Relaxed structures: WRu2Ir

In WRu2Ir, a fraction x of the Ir atoms was replaced by Pt. Every composition used one cell of 8 atoms with 2 of these sites, and the atoms and the lattice relaxed.

WRu2Ir (Cmcm), relaxed in PBEsol (our DFT code):
{"group": "Cmcm", "cell": {"a": 5.464, "b": 9.426, "c": 4.344}, "sites": [["Ir", "4c", 0, 0.3341, 0.25], ["Ru", "8g", 0.2492, 0.0815, 0.25], ["W", "4c", 0, 0.1646, 0.75]]}

WRu2Ir (Cmcm), relaxed in rev-vdW-DF2 (VASP):
{"group": "Cmcm", "cell": {"a": 5.494, "b": 9.473, "c": 4.362}, "sites": [["Ir", "4c", 0, 0.334, 0.25], ["Ru", "8g", 0.2487, 0.0813, 0.25], ["W", "4c", 0, 0.164, 0.75]]}

WRu2Ir (Cmcm), relaxed in SCAN+rVV10 (VASP):
{"group": "Cmcm", "cell": {"a": 5.442, "b": 9.398, "c": 4.325}, "sites": [["Ir", "4c", 0, 0.3343, 0.25], ["Ru", "8g", 0.2491, 0.0825, 0.25], ["W", "4c", 0, 0.1651, 0.75]]}

WRu2Ir (Cmcm), relaxed in r2SCAN+SOC (our DFT code):
{"group": "Cmcm", "cell": {"a": 5.493, "b": 9.462, "c": 4.356}, "sites": [["Ir", "4c", 0, 0.3341, 0.25], ["Ru", "8g", 0.2488, 0.082, 0.25], ["W", "4c", 0, 0.1645, 0.75]]}

WRu2Ir (Cmcm), relaxed in HSE06 (our DFT code):
{"group": "Cmcm", "cell": {"a": 5.47, "b": 9.414, "c": 4.331}, "sites": [["Ir", "4c", 0, 0.334, 0.25], ["Ru", "8g", 0.2475, 0.0822, 0.25], ["W", "4c", 0, 0.1647, 0.75]]}

WRu2Ir (Cmcm), relaxed in LDA (SIESTA):
{"group": "Cmcm", "cell": {"a": 5.437, "b": 9.376, "c": 4.321}, "sites": [["Ir", "4c", 0, 0.3343, 0.25], ["Ru", "8g", 0.2492, 0.0816, 0.25], ["W", "4c", 0, 0.165, 0.75]]}

W2Ru4IrPt (Amm2), relaxed in PBEsol (our DFT code):
{"group": "Amm2", "cell": {"a": 4.356, "b": 5.491, "c": 9.406}, "sites": [["Ir", "2b", 0.5, 0, 0.6661], ["Pt", "2a", 0, 0, 0.3343], ["Ru", "4d", 0, 0.249, 0.0819], ["Ru", "4e", 0.5, 0.2496, 0.9191], ["W", "2a", 0, 0, 0.8361], ["W", "2b", 0.5, 0, 0.1615]]}

W2Ru4IrPt (Amm2), relaxed in rev-vdW-DF2 (VASP):
{"group": "Amm2", "cell": {"a": 4.374, "b": 5.52, "c": 9.453}, "sites": [["Ir", "2b", 0.5, 0, 0.6664], ["Pt", "2a", 0, 0, 0.334], ["Ru", "4d", 0, 0.2488, 0.0817], ["Ru", "4e", 0.5, 0.2493, 0.9193], ["W", "2a", 0, 0, 0.8366], ["W", "2b", 0.5, 0, 0.1609]]}

W2Ru4IrPt (Amm2), relaxed in SCAN+rVV10 (VASP):
{"group": "Amm2", "cell": {"a": 4.341, "b": 5.467, "c": 9.373}, "sites": [["Ir", "2b", 0.5, 0, 0.6663], ["Pt", "2a", 0, 0, 0.3342], ["Ru", "4d", 0, 0.2493, 0.0824], ["Ru", "4e", 0.5, 0.2497, 0.4185], ["W", "2a", 0, 0, 0.8363], ["W", "2b", 0.5, 0, 0.1613]]}

W2Ru4IrPt (Amm2), relaxed in r2SCAN+SOC (our DFT code):
{"group": "Amm2", "cell": {"a": 4.371, "b": 5.518, "c": 9.442}, "sites": [["Ir", "2b", 0.5, 0, 0.6665], ["Pt", "2a", 0, 0, 0.334], ["Ru", "4d", 0, 0.2486, 0.0819], ["Ru", "4e", 0.5, 0.2495, 0.9191], ["W", "2a", 0, 0, 0.8366], ["W", "2b", 0.5, 0, 0.161]]}

W2Ru4IrPt (Amm2), relaxed in HSE06 (our DFT code):
{"group": "Amm2", "cell": {"a": 4.35, "b": 5.492, "c": 9.393}, "sites": [["Ir", "2b", 0.5, 0, 0.6668], ["Pt", "2a", 0, 0, 0.3337], ["Ru", "4d", 0, 0.2485, 0.0813], ["Ru", "4e", 0.5, 0.2491, 0.9198], ["W", "2a", 0, 0, 0.8373], ["W", "2b", 0.5, 0, 0.16]]}

W2Ru4IrPt (Amm2), relaxed in LDA (SIESTA):
{"group": "Amm2", "cell": {"a": 4.334, "b": 5.464, "c": 9.358}, "sites": [["Ir", "2b", 0.5, 0, 0.666], ["Pt", "2a", 0, 0, 0.3345], ["Ru", "4d", 0, 0.249, 0.082], ["Ru", "4e", 0.5, 0.2497, 0.9189], ["W", "2a", 0, 0, 0.8357], ["W", "2b", 0.5, 0, 0.162]]}

WRu2Pt (Cmcm), relaxed in PBEsol (our DFT code):
{"group": "Cmcm", "cell": {"a": 5.515, "b": 9.401, "c": 4.367}, "sites": [["Pt", "4c", 0, 0.3332, 0.25], ["Ru", "8g", 0.2497, 0.4186, 0.75], ["W", "4c", 0, 0.1596, 0.75]]}

WRu2Pt (Cmcm), relaxed in r2SCAN+SOC (our DFT code):
{"group": "Cmcm", "cell": {"a": 5.54, "b": 9.443, "c": 4.382}, "sites": [["Pt", "4c", 0, 0.3326, 0.25], ["Ru", "8g", 0.2498, 0.4188, 0.75], ["W", "4c", 0, 0.1586, 0.75]]}

WRu2Pt (Cmcm), relaxed in HSE06 (our DFT code):
{"group": "Cmcm", "cell": {"a": 5.513, "b": 9.41, "c": 4.36}, "sites": [["Pt", "4c", 0, 0.3315, 0.25], ["Ru", "8g", 0.2497, 0.4202, 0.75], ["W", "4c", 0, 0.1571, 0.75]]}
